Relaxed point defects in MgAgGaTe3 (I-42d)

Each is one defect in a periodic cell, named by the atoms that it adds and removes. Nearby atoms may have rearranged, and its site needn't be the most stable one. Unless it was free, the lattice is the bulk crystal's, which may come from another functional.

Mg in place of one Te atom (Ag16Ga16Mg17Te47, charge -2), loosely relaxed in r2SCAN:
96
Lattice="-12.8055 0 0 -6.4028 -12.8055 0 3.2014 3.2014 18.5431" pbc="T T T"
Mg -12.81 -12.768 0.022
Mg -12.798 -6.432 0.032
Mg -12.73 -0.125 0.006
Mg -15.939 -9.68 0.055
Mg -6.315 -6.509 0.097
Te -8.137 -11.411 1.493
Te -11.014 -1.584 1.52
Te -14.494 -11.381 1.646
Te -11.096 -7.914 1.627
Te -8.057 -4.964 1.586
Te -14.523 -4.941 1.594
Te -4.731 -1.515 1.603
Te -4.699 -8.064 1.747
Ag -12.787 -3.174 2.918
Ag -12.862 -9.601 3.016
Ag -6.704 -9.612 2.992
Ag -6.352 -3.293 3.032
Ga -3.128 -6.476 3.245
Ga -9.63 -6.356 3.222
Ga -3.227 -0.005 3.182
Ga -9.802 0.086 3.438
Te -11.15 -11.2 4.634
Mg -5.258 -11.195 4.634
Te -4.736 -4.894 4.639
Te -11.162 -4.702 4.635
Te -7.961 -1.651 4.583
Te -1.669 -1.637 4.582
Te -14.367 -7.954 4.691
Te -8.073 -7.953 4.68
Ga -16.196 -9.703 5.844
Ga -9.533 -3.13 6.021
Ga -9.618 -9.592 6.084
Ga -3.21 -3.238 6.056
Ag -12.757 -6.32 6.243
Ag -6.365 -6.423 6.345
Ag -6.439 -0.013 6.255
Ag -0.29 -0.021 6.294
Te -11.09 -1.55 7.536
Te -14.475 -11.042 7.625
Te -4.685 -1.698 7.648
Te -11.125 -8.095 7.669
Te -8.114 -4.664 7.67
Te -14.449 -4.635 7.683
Te -8.123 -11.008 7.764
Te -4.612 -8.031 7.751
Mg -6.397 -3.174 9.243
Mg -12.708 -3.103 9.183
Mg -9.521 0.076 9.221
Mg -12.81 -9.637 9.253
Mg -6.324 -9.49 9.269
Mg -9.587 -6.404 9.269
Mg -3.179 -6.323 9.322
Mg -3.206 -0.002 9.295
Te -14.279 -7.914 10.889
Te -7.901 -7.919 10.922
Te -11.307 -4.86 10.852
Te -4.916 -4.815 10.922
Te -7.901 -1.512 10.883
Te -1.457 -1.523 10.866
Te -4.893 1.528 10.918
Te 1.511 1.53 10.865
Ag -15.986 -9.614 12.318
Ag -9.597 -3.211 12.313
Ag -3.157 -3.175 12.343
Ag -9.599 -9.6 12.37
Ga -12.795 -6.39 12.432
Ga 0.025 0.009 12.425
Ga -6.4 -6.379 12.451
Ga -6.4 0.002 12.454
Te -11.218 -7.927 13.91
Te -4.781 -7.924 13.89
Te -8.007 -4.864 13.914
Te -1.578 -4.866 13.916
Te -11.207 -1.548 13.888
Te -4.791 -1.537 13.914
Te -8.002 1.522 13.924
Te -1.581 1.511 13.911
Ga -9.612 -6.403 15.375
Ga -3.174 -6.418 15.371
Ga -9.608 -0.027 15.36
Ga -3.193 -0.011 15.382
Ag -12.803 -9.609 15.505
Ag -6.386 -9.592 15.453
Ag -12.794 -3.186 15.502
Ag -6.364 -3.241 15.483
Te -14.508 -7.938 16.948
Te -8.094 -7.927 16.901
Te -11.115 -4.887 16.943
Te -4.651 -4.891 16.941
Te -8.12 -1.587 16.889
Te -4.671 1.52 16.924
Te 1.697 1.507 16.898
Te -1.714 -1.553 16.957
Mg -6.409 -6.396 18.52
Mg -6.379 -0.08 18.483
Mg 0.004 -0.004 18.54

Mg in place of one Te atom (Ag16Ga16Mg17Te47, charge +1, atomic moments summing to 0.4 μB), relaxed in r2SCAN:
96
Lattice="-12.8055 0 0 -6.4028 -12.8055 0 3.2014 3.2014 18.5431" pbc="T T T"
Mg -12.875 -6.374 0.014
Mg -0.023 -0.035 0.037
Mg -6.278 -6.256 0.053
Te -14.428 -11.368 1.624
Te -11.144 -7.895 1.587
Te -8.134 -4.864 1.562
Te -11.18 -1.58 1.616
Te -4.65 -1.532 1.587
Te -8.041 -11.259 1.651
Te -14.69 -5.109 1.65
Ga -4.345 -6.292 2.063
Ag -12.928 -3.359 3.012
Ag -6.488 -3.121 2.97
Ag -12.79 -9.586 3.064
Ga -9.653 -6.35 3.101
Ga -9.628 -0.075 3.105
Ga -3.187 -0.003 3.156
Ag -6.469 -9.716 3.388
Mg -4.567 -7.681 4.54
Te -4.773 -4.729 4.527
Te -11.12 -11.205 4.607
Te -14.562 -8.105 4.614
Te -8.073 -7.908 4.643
Te -11.18 -4.843 4.638
Te -8.091 -1.579 4.637
Te -1.645 -1.605 4.587
Te -17.426 -11.222 4.677
Ga -3.206 -3.19 6.032
Ga -9.59 -9.631 6.088
Ga -9.643 -3.2 6.071
Ga -15.704 -9.782 6.212
Ag -12.892 -6.522 6.157
Ag -6.473 -6.185 6.16
Ag -6.341 -0.032 6.179
Ag -0.013 -0.002 6.167
Te -4.676 -8.175 7.532
Te -8.068 -11.112 7.634
Te -11.12 -8.12 7.616
Te -14.495 -4.713 7.57
Te -11.16 -1.707 7.633
Te -4.688 -1.714 7.645
Te -8.139 -4.645 7.707
Te -14.378 -11.287 7.824
Mg -6.409 -9.588 9.233
Mg -3.196 -6.403 9.19
Mg -12.845 -3.227 9.232
Mg -12.747 -9.605 9.302
Mg -9.638 -6.417 9.276
Mg -6.379 -3.174 9.27
Mg -3.193 -0.005 9.273
Mg -9.654 -0.098 9.361
Te -14.306 -7.915 10.839
Te -4.871 -4.886 10.832
Te -7.881 -7.902 10.857
Te -11.315 -4.862 10.875
Te -7.878 -1.553 10.928
Te -1.482 -1.517 10.867
Te -4.877 1.508 10.901
Te 1.502 1.563 10.87
Ag -15.977 -9.594 12.334
Ag -9.597 -9.572 12.292
Ag -3.216 -3.185 12.304
Ga -12.817 -6.39 12.416
Ga -6.366 -6.383 12.407
Ag -9.598 -3.232 12.357
Ga -0.001 0.032 12.418
Ga -6.395 0.005 12.46
Te -11.193 -7.914 13.881
Te -4.794 -7.914 13.891
Te -7.916 -4.833 13.9
Te -1.589 -4.836 13.876
Te -11.191 -1.497 13.87
Te -4.801 -1.54 13.903
Te -7.972 1.56 13.909
Te -1.579 1.587 13.863
Ga -9.536 -6.379 15.288
Ga -3.216 -6.338 15.307
Ga -9.584 0.017 15.343
Ga -3.187 0.036 15.284
Ag -12.819 -3.138 15.441
Ag -12.789 -9.558 15.501
Ag -6.402 -9.576 15.475
Ag -6.326 -3.212 15.564
Te -11.073 -4.851 16.828
Te -14.618 -7.959 16.888
Te -8.09 -7.886 16.924
Te -8.136 -1.547 16.905
Te -1.677 -1.438 16.869
Te -4.669 1.546 16.89
Te 1.721 1.55 16.886
Te -4.566 -4.832 17.016
Mg -12.379 -6.933 18.015
Mg -6.427 0.027 18.442
Mg -6.363 -6.362 18.527
Mg 0.121 -0.04 18.519
Mg -3.118 3.153 18.525

Mg in place of one Te atom (Ag16Ga16Mg17Te47, charge +3, atomic moments summing to 0.7 μB), relaxed in r2SCAN:
96
Lattice="-12.8055 0 0 -6.4028 -12.8055 0 3.2014 3.2014 18.5431" pbc="T T T"
Mg -9.648 -9.702 0.022
Te -14.612 -5.095 1.38
Te -14.5 -11.346 1.497
Te -11.115 -7.935 1.611
Te -8.053 -4.852 1.577
Te -11.229 -1.568 1.632
Te -4.672 -1.543 1.615
Te -8.059 -11.329 1.676
Ag -12.79 -9.7 2.961
Ag -13.002 -3.349 2.976
Ga -9.591 -0.078 3.039
Ga -9.61 -6.361 3.058
Ag -6.387 -3.168 3.051
Ga -3.198 -0.046 3.189
Ag -6.606 -9.846 3.507
Ga -14.76 -5.271 4.044
Te -14.754 -8.248 4.431
Te -11.14 -11.221 4.602
Te -11.124 -4.809 4.568
Te -4.654 -4.773 4.604
Te -8.068 -1.585 4.598
Te -17.431 -11.258 4.663
Te -8.038 -7.871 4.664
Mg -4.757 -7.781 4.705
Te -1.709 -1.674 4.673
Ag -13.1 -6.418 5.875
Ga -9.654 -9.608 6.083
Ga -9.632 -3.158 6.056
Ag -6.391 -0.015 6.17
Ag -0.04 0.015 6.165
Ga -15.823 -9.815 6.281
Ag -6.42 -6.2 6.306
Ga -3.28 -3.156 6.271
Te -11.269 -8.024 7.45
Te -8.121 -11.092 7.604
Te -4.699 -8.185 7.629
Te -11.171 -1.69 7.604
Te -14.493 -4.726 7.668
Te -8.151 -4.613 7.691
Te -4.775 -1.64 7.736
Te -14.384 -11.254 7.821
Mg -9.701 -6.419 9.18
Mg -12.721 -9.563 9.276
Mg -6.484 -9.626 9.278
Mg -3.189 -6.425 9.295
Mg -12.789 -3.205 9.277
Mg -6.433 -3.173 9.33
Mg -9.668 -0.09 9.346
Mg -3.189 0.031 9.321
Te -7.968 -7.891 10.805
Te -4.9 -4.891 10.832
Te -14.286 -7.947 10.87
Te -11.308 -4.898 10.872
Te -7.907 -1.515 10.944
Te -1.477 -1.517 10.866
Te -4.888 1.546 10.907
Te 1.474 1.537 10.856
Ag -15.986 -9.644 12.292
Ag -9.62 -9.547 12.32
Ag -9.642 -3.212 12.322
Ag -3.211 -3.194 12.269
Ga -12.817 -6.4 12.424
Ga -6.425 -6.4 12.354
Ga -0.004 0.019 12.431
Ga -6.41 0.037 12.458
Te -4.852 -7.975 13.781
Te -7.934 -4.817 13.832
Te -11.209 -7.904 13.935
Te -1.61 -4.852 13.855
Te -11.204 -1.511 13.88
Te -4.779 -1.52 13.864
Te -7.966 1.591 13.922
Te -1.582 1.601 13.851
Ga -3.235 -6.439 15.168
Ga -9.514 -6.329 15.262
Ga -9.587 0.021 15.313
Ga -3.173 0.052 15.251
Ag -12.789 -3.219 15.417
Ag -6.396 -9.57 15.461
Ag -6.297 -3.218 15.492
Ag -12.81 -9.537 15.595
Te -11.041 -4.864 16.837
Te -8.06 -1.52 16.846
Te -1.693 -1.497 16.818
Te -14.704 -7.943 16.877
Te -8.14 -7.935 16.887
Te -4.751 -5.073 16.868
Te -4.675 1.517 16.9
Te 1.686 1.517 16.863
Mg -12.188 -7.247 17.553
Mg -3.77 -2.827 17.913
Mg -9.496 -3.217 18.471
Mg -6.454 0.048 18.498
Mg 0.011 0.012 18.476
Mg -3.128 3.121 18.537
Mg 3.141 3.136 18.541

Mg in place of one Te atom (Ag16Ga16Mg17Te47, charge -1, atomic moments summing to 0.4 μB), relaxed in r2SCAN:
96
Lattice="-12.8055 0 0 -6.4028 -12.8055 0 3.2014 3.2014 18.5431" pbc="T T T"
Mg -12.849 -12.767 0.045
Mg -12.787 -6.44 0.022
Mg -15.938 -9.689 0.051
Mg -6.324 -6.502 0.068
Te -11.05 -1.646 1.471
Te -8.072 -11.406 1.562
Te -11.101 -7.939 1.637
Te -14.519 -4.954 1.586
Te -8.044 -4.967 1.599
Te -4.724 -1.501 1.593
Te -14.54 -11.392 1.693
Te -4.681 -8.03 1.729
Ag -12.772 -3.236 2.932
Ag -12.882 -9.603 3.044
Ag -6.697 -9.492 2.952
Ag -6.366 -3.251 3.037
Ga -3.13 -6.452 3.248
Ga -9.621 -6.378 3.19
Ga -3.232 -0.007 3.183
Ga -9.9 -0.006 3.337
Mg -17.973 -11.195 4.63
Te -11.153 -11.205 4.636
Te -11.139 -4.759 4.635
Te -4.727 -4.845 4.639
Te -1.672 -1.664 4.55
Te -8.026 -1.624 4.556
Te -14.425 -7.976 4.715
Te -8.079 -7.926 4.714
Ga -16.28 -9.617 5.936
Ga -9.529 -3.157 6.022
Ga -9.628 -9.593 6.084
Ga -3.199 -3.226 6.081
Ag -12.768 -6.358 6.239
Ag -6.47 -0.012 6.23
Ag -6.357 -6.373 6.337
Ag -0.286 -0.126 6.327
Te -11.072 -1.576 7.546
Te -14.515 -11.021 7.588
Te -4.691 -1.675 7.63
Te -8.06 -11.009 7.697
Te -11.12 -8.106 7.677
Te -8.107 -4.655 7.682
Te -14.436 -4.636 7.677
Te -4.637 -7.968 7.792
Mg -12.841 -9.632 9.24
Mg -12.716 -3.102 9.207
Mg -9.521 0.085 9.225
Mg -6.325 -9.488 9.292
Mg -9.589 -6.398 9.278
Mg -6.384 -3.162 9.253
Mg -3.18 0.022 9.271
Mg -3.157 -6.289 9.359
Te -14.275 -7.909 10.899
Te -7.908 -7.916 10.925
Te -11.306 -4.855 10.861
Te -4.922 -4.809 10.94
Te -7.897 -1.503 10.88
Te -1.465 -1.511 10.868
Te -4.899 1.533 10.884
Te 1.512 1.53 10.868
Ag -15.987 -9.609 12.319
Ag -9.586 -3.207 12.316
Ag -3.152 -3.175 12.348
Ag -9.604 -9.62 12.355
Ga -12.78 -6.393 12.445
Ga -6.385 0.002 12.445
Ga 0.027 0.01 12.433
Ga -6.401 -6.387 12.461
Te -11.197 -7.933 13.915
Te -4.787 -7.933 13.898
Te -8.002 -4.866 13.92
Te -1.569 -4.864 13.917
Te -11.202 -1.548 13.89
Te -4.785 -1.532 13.913
Te -7.989 1.527 13.913
Te -1.577 1.52 13.908
Ga -9.599 -0.023 15.349
Ga -9.6 -6.406 15.379
Ga -3.173 -6.417 15.362
Ga -3.183 -0.005 15.372
Ag -12.791 -9.61 15.5
Ag -6.395 -9.587 15.474
Ag -12.781 -3.195 15.509
Ag -6.355 -3.238 15.478
Te -14.5 -7.935 16.941
Te -8.108 -7.936 16.932
Te -11.104 -4.902 16.948
Te -4.66 -4.902 16.94
Te -8.123 -1.593 16.876
Te -1.711 -1.551 16.95
Te -4.667 1.514 16.922
Te 1.695 1.499 16.888
Mg -6.354 -0.113 18.45
Mg -6.385 -6.424 18.537
Mg 0.006 -0.009 18.533
Mg -9.533 3.082 18.517

Mg in place of one Ag atom (Ag15Ga16Mg17Te48, charge +1), loosely relaxed in r2SCAN:
96
Lattice="-12.8055 0 0 -6.4028 -12.8055 0 3.2014 3.2014 18.5431" pbc="T T T"
Te -14.49 -11.309 1.616
Te -8.079 -11.299 1.602
Te -11.128 -7.898 1.612
Te -4.723 -7.901 1.623
Te -14.489 -4.906 1.62
Te -8.08 -4.902 1.612
Te -11.134 -1.507 1.598
Te -4.724 -1.495 1.612
Ag -12.809 -9.599 3.047
Ag -6.427 -9.59 3.049
Ag -12.781 -3.221 3.042
Ag -6.399 -3.206 3.051
Ga -9.592 -0.036 3.137
Ga -3.222 0.035 3.137
Ga -9.601 -6.402 3.157
Ga -3.2 -6.404 3.179
Te -17.526 -11.2 4.621
Te -11.152 -11.208 4.629
Te -14.47 -8.007 4.641
Te -8.062 -7.988 4.638
Te -11.146 -4.819 4.635
Te -4.73 -4.795 4.641
Te -8.06 -1.594 4.632
Te -1.679 -1.604 4.613
Ga -15.987 -9.581 6.129
Ga -9.621 -9.585 6.051
Ga -9.591 -3.22 6.051
Ga -3.205 -3.224 6.128
Ag -12.797 -6.423 6.229
Ag -6.401 -6.384 6.227
Ag -6.399 -0.001 6.226
Mg 0 0.001 6.176
Te -8.075 -11.111 7.641
Te -11.136 -1.695 7.642
Te -14.485 -11.106 7.661
Te -11.112 -8.128 7.66
Te -4.729 -8.103 7.661
Te -14.471 -4.706 7.661
Te -8.095 -4.68 7.657
Te -4.718 -1.706 7.657
Mg -12.807 -9.604 9.286
Mg -6.391 -9.592 9.3
Mg -9.606 -6.402 9.277
Mg -3.201 -6.402 9.293
Mg -12.819 -3.211 9.304
Mg -6.402 -3.2 9.284
Mg -9.59 0.013 9.307
Mg -3.217 -0.018 9.307
Te -14.297 -7.921 10.893
Te -7.904 -7.921 10.889
Te -11.309 -4.886 10.89
Te -4.914 -4.885 10.891
Te -7.898 -1.524 10.895
Te -1.495 -1.519 10.896
Te -4.911 1.52 10.893
Te 1.49 1.516 10.892
Ag -16.01 -9.603 12.324
Ag -9.607 -9.606 12.329
Ag -9.609 -3.204 12.331
Ag -3.21 -3.207 12.328
Ga -12.811 -6.398 12.464
Ga -6.409 -6.401 12.462
Ga -6.409 0.004 12.464
Ga -0.007 0.005 12.468
Te -11.207 -7.94 13.905
Te -4.805 -7.942 13.906
Te -8.005 -4.862 13.912
Te -1.6 -4.856 13.912
Te -11.209 -1.537 13.906
Te -4.805 -1.537 13.906
Te -8.006 1.544 13.911
Te -1.601 1.545 13.915
Ga -9.605 -6.407 15.358
Ga -3.199 -6.406 15.354
Ga -9.602 -0.005 15.356
Ga -3.2 -0.005 15.358
Ag -12.798 -9.608 15.492
Ag -6.394 -9.605 15.496
Ag -12.797 -3.204 15.497
Ag -6.395 -3.207 15.491
Te -14.51 -7.925 16.917
Te -8.111 -7.927 16.921
Te -11.098 -4.891 16.928
Te -4.69 -4.888 16.921
Te -8.112 -1.528 16.916
Te -1.707 -1.524 16.923
Te -4.694 1.513 16.924
Te 1.708 1.51 16.923
Mg -9.609 -9.603 18.53
Mg -3.205 -9.603 18.518
Mg -12.814 -6.402 18.531
Mg -6.411 -6.394 18.521
Mg -9.61 -3.199 18.534
Mg -3.201 -3.205 18.535
Mg -6.402 -0.012 18.519
Mg -0.001 -0.004 18.531

Ga in place of one Te atom (Ag16Ga17Mg16Te47, charge +1), relaxed in r2SCAN:
96
Lattice="-12.8055 0 0 -6.4028 -12.8055 0 3.2014 3.2014 18.5431" pbc="T T T"
Mg -15.993 -9.676 0.017
Mg -6.357 -6.478 0.028
Mg -12.887 -12.785 0.064
Te -11.146 -1.656 1.511
Te -8.054 -11.388 1.605
Te -11.133 -7.947 1.639
Te -14.522 -4.971 1.601
Te -8.073 -4.959 1.598
Te -4.72 -1.484 1.593
Te -4.696 -7.991 1.692
Te -14.605 -11.369 1.756
Ag -6.792 -9.328 2.812
Ag -12.835 -3.275 3.004
Ag -6.35 -3.264 2.977
Ag -12.872 -9.6 3.078
Ga -9.639 -6.392 3.166
Ga -3.19 -6.429 3.23
Ga -9.773 -0.215 3.192
Ga -3.232 0 3.183
Te -11.148 -11.199 4.635
Te -11.162 -4.805 4.638
Te -4.723 -4.795 4.645
Te -8.012 -1.667 4.571
Te -1.654 -1.615 4.574
Te -14.518 -8.04 4.71
Te -8.092 -7.904 4.717
Ga -17.176 -11.506 4.968
Ga -9.535 -3.237 6.029
Ga -9.627 -9.582 6.075
Ga -3.178 -3.201 6.099
Ga -16.168 -9.542 6.189
Ag -12.799 -6.429 6.237
Ag -6.421 -0.035 6.196
Ag -0.037 -0.037 6.19
Ag -6.375 -6.324 6.293
Te -11.01 -1.568 7.526
Te -14.472 -11.075 7.623
Te -7.973 -11.023 7.571
Te -4.683 -1.674 7.64
Te -11.116 -8.122 7.681
Te -8.101 -4.659 7.708
Te -14.422 -4.643 7.655
Te -4.707 -7.971 7.782
Mg -12.741 -3.082 9.214
Mg -3.134 0.046 9.226
Mg -12.814 -9.604 9.292
Mg -6.371 -9.535 9.323
Mg -9.609 -6.4 9.3
Mg -6.367 -3.159 9.28
Mg -9.517 0.068 9.317
Mg -3.127 -6.29 9.358
Te -11.325 -4.839 10.849
Te -14.287 -7.913 10.912
Te -7.919 -7.917 10.921
Te -4.915 -4.838 10.926
Te -7.883 -1.523 10.91
Te -1.476 -1.493 10.864
Te -4.883 1.509 10.858
Te 1.502 1.528 10.887
Ag -16.004 -9.603 12.341
Ag -9.617 -9.633 12.342
Ag -9.602 -3.22 12.326
Ag -3.163 -3.172 12.334
Ga -12.795 -6.373 12.455
Ga -6.408 -6.392 12.466
Ga -6.371 -0.001 12.454
Ga 0.007 0.009 12.458
Te -11.2 -7.928 13.895
Te -4.81 -7.941 13.914
Te -8.004 -4.866 13.927
Te -1.588 -4.849 13.919
Te -11.21 -1.552 13.895
Te -4.781 -1.534 13.918
Te -7.984 1.53 13.903
Te -1.588 1.539 13.92
Ga -9.601 -0.018 15.337
Ga -9.604 -6.412 15.371
Ga -3.194 -6.408 15.352
Ga -3.183 -0.001 15.371
Ag -12.789 -9.602 15.479
Ag -6.414 -9.583 15.514
Ag -12.787 -3.203 15.516
Ag -6.369 -3.218 15.486
Te -14.509 -7.936 16.917
Te -11.116 -4.923 16.948
Te -4.685 -4.906 16.937
Te -8.13 -1.572 16.891
Te -1.714 -1.544 16.946
Te -4.684 1.523 16.923
Te 1.695 1.49 16.899
Te -8.148 -7.944 16.966
Mg -6.356 -0.096 18.448
Mg -6.392 -6.437 18.54
Mg -9.6 -3.245 18.541
Mg 0 -0.018 18.532
Mg -9.573 3.138 18.486

Ga in place of one Te atom (Ag16Ga17Mg16Te47, charge +3), loosely relaxed in r2SCAN:
96
Lattice="-12.8055 0 0 -6.4028 -12.8055 0 3.2014 3.2014 18.5431" pbc="T T T"
Mg -6.341 -0.064 0.042
Te -14.497 -11.285 1.513
Te -8.113 -11.348 1.585
Te -11.113 -7.912 1.567
Te -14.6 -5.047 1.611
Te -8.038 -4.876 1.617
Te -11.174 -1.549 1.598
Te -4.676 -1.531 1.64
Ag -12.75 -9.663 2.951
Ag -12.893 -3.279 3.002
Ga -9.57 -0.051 3.035
Ga -9.668 -6.34 3.073
Ag -6.406 -3.146 3.062
Ga -3.193 -0.015 3.198
Ag -6.711 -9.904 3.417
Ga -2.983 -6.215 3.597
Ga -5.169 -7.87 4.22
Te -17.445 -11.227 4.619
Te -11.152 -11.212 4.62
Te -11.145 -4.785 4.597
Te -8.067 -1.563 4.614
Te -1.608 -1.576 4.618
Te -14.319 -8.071 4.675
Te -8.195 -7.943 4.665
Te -4.676 -4.594 4.75
Ga -15.892 -9.664 6.148
Ag -6.433 -6.297 6.122
Ga -9.603 -3.174 6.065
Ga -9.677 -9.676 6.184
Ag -12.742 -6.363 6.241
Ga -3.109 -3.015 6.241
Ag -6.381 -0.015 6.209
Ag 0.03 0.014 6.204
Te -4.724 -8.103 7.521
Te -8.062 -11.116 7.647
Te -8.075 -4.662 7.634
Te -11.114 -1.696 7.633
Te -14.437 -11.147 7.696
Te -11.133 -8.102 7.682
Te -14.437 -4.658 7.653
Te -4.71 -1.61 7.736
Mg -3.188 -6.364 9.22
Mg -12.812 -9.588 9.323
Mg -6.419 -9.578 9.257
Mg -9.597 -6.37 9.271
Mg -12.778 -3.168 9.304
Mg -6.402 -3.167 9.288
Mg -9.625 -0.012 9.298
Mg -3.185 0.065 9.37
Te -4.891 -4.877 10.83
Te -14.342 -7.904 10.865
Te -7.912 -7.903 10.862
Te -11.301 -4.879 10.887
Te -7.888 -1.484 10.891
Te -1.481 -1.499 10.904
Te -4.914 1.57 10.94
Te 1.49 1.551 10.856
Ag -15.994 -9.625 12.312
Ag -9.615 -9.542 12.348
Ag -9.612 -3.167 12.289
Ag -3.243 -3.166 12.29
Ga -12.833 -6.386 12.415
Ga -6.377 -6.397 12.387
Ga 0.002 0.043 12.443
Ga -6.414 0.032 12.47
Te -4.836 -7.973 13.846
Te -7.931 -4.8 13.817
Te -1.624 -4.839 13.848
Te -11.238 -7.898 13.944
Te -11.195 -1.503 13.875
Te -4.807 -1.514 13.908
Te -7.989 1.579 13.94
Te -1.579 1.606 13.885
Ga -3.211 -6.425 15.205
Ga -9.54 -6.288 15.231
Ga -9.606 0.015 15.345
Ga -3.187 0.063 15.277
Ag -12.809 -3.191 15.391
Ag -6.401 -9.566 15.514
Ag -6.383 -3.173 15.516
Ag -12.856 -9.55 15.608
Te -4.774 -5.031 16.843
Te -11.1 -4.868 16.821
Te -1.707 -1.508 16.844
Te -14.677 -7.884 16.944
Te -8.199 -7.917 16.875
Te -8.144 -1.533 16.932
Te -4.686 1.534 16.926
Te 1.655 1.476 16.921
Mg -12.051 -7.375 17.435
Mg -3.696 -2.902 18.019
Mg -6.468 -6.475 18.504
Mg -9.625 -3.261 18.514
Mg -6.429 0.009 18.504
Mg -0.034 -0.036 18.533
Mg -9.641 3.124 18.515

Ga in place of one Te atom (Ag16Ga17Mg16Te47, charge -1), loosely relaxed in r2SCAN:
96
Lattice="-12.8055 0 0 -6.4028 -12.8055 0 3.2014 3.2014 18.5431" pbc="T T T"
Mg -12.812 -6.423 0.024
Mg -3.205 -3.244 -0.001
Mg -12.756 -0.075 0.041
Mg -16.011 -9.64 0.102
Mg -6.302 -6.605 0.173
Te -14.442 -11.36 1.598
Te -8.126 -11.367 1.569
Te -11.111 -7.914 1.624
Te -14.557 -4.991 1.621
Te -8.052 -4.99 1.592
Te -11.047 -1.551 1.607
Te -4.757 -1.541 1.575
Te -4.803 -8.208 1.947
Ag -12.828 -9.614 3.046
Ag -6.336 -3.331 3.024
Ag -12.832 -3.221 2.973
Ga -3.261 -0.03 3.14
Ga -9.598 -6.412 3.198
Ga -3.177 -6.528 3.261
Ga -9.608 0.037 3.294
Ag -6.635 -10.165 3.617
Ga -17.347 -11.209 4.638
Te -11.149 -11.211 4.643
Te -11.117 -4.755 4.609
Te -7.938 -1.652 4.566
Te -1.688 -1.603 4.577
Te -14.346 -7.966 4.713
Te -8.087 -7.999 4.697
Te -4.707 -4.868 4.672
Ag -0.221 0.542 5.656
Ga -16.011 -9.654 5.994
Ga -9.577 -3.091 6.016
Ga -9.648 -9.583 6.133
Ga -3.187 -3.203 6.079
Ag -6.423 -0.011 6.242
Ag -6.417 -6.402 6.314
Ag -12.747 -6.296 6.256
Te -11.196 -1.406 7.323
Te -14.431 -11.057 7.685
Te -8.118 -11.056 7.706
Te -11.146 -8.072 7.698
Te -4.64 -8.069 7.681
Te -14.444 -4.619 7.685
Te -8.145 -4.627 7.657
Te -4.702 -1.707 7.658
Mg -12.693 -3.004 9.103
Mg -6.362 -9.535 9.244
Mg -9.604 0.032 9.174
Mg -12.79 -9.6 9.318
Mg -9.595 -6.373 9.284
Mg -3.185 -6.346 9.278
Mg -6.411 -3.185 9.259
Mg -3.205 -0.003 9.293
Te -11.33 -4.797 10.81
Te -14.302 -7.892 10.899
Te -7.901 -7.919 10.906
Te -4.922 -4.852 10.903
Te -7.928 -1.5 10.858
Te -1.455 -1.524 10.866
Te -4.888 1.523 10.936
Te 1.497 1.523 10.86
Ag -16.007 -9.614 12.314
Ag -9.604 -3.204 12.31
Ag -3.165 -3.198 12.318
Ag -9.566 -9.619 12.387
Ga -12.806 -6.336 12.407
Ga -6.424 -0.002 12.45
Ga 0.016 0.006 12.44
Ga -6.409 -6.39 12.462
Te -11.215 -7.896 13.872
Te -4.793 -7.936 13.904
Te -8.013 -4.853 13.922
Te -1.586 -4.851 13.928
Te -4.809 -1.562 13.891
Te -11.206 -1.545 13.906
Te -8.01 1.534 13.92
Te -1.586 1.483 13.958
Ga -9.625 -6.396 15.371
Ga -3.18 -6.421 15.377
Ga -3.209 -0.069 15.399
Ga -9.605 -0.019 15.368
Ag -12.791 -9.581 15.472
Ag -6.372 -9.617 15.493
Ag -12.79 -3.186 15.525
Ag -6.374 -3.227 15.505
Te -8.102 -7.924 16.895
Te -8.117 -1.559 16.921
Te -4.704 1.494 16.902
Te 1.713 1.492 16.942
Te -14.501 -7.94 16.953
Te -11.129 -4.904 16.968
Te -4.657 -4.895 16.951
Te -1.74 -1.607 17.005
Mg -6.408 -6.406 18.53
Mg -6.385 -0.053 18.538
Mg -3.201 3.192 18.502
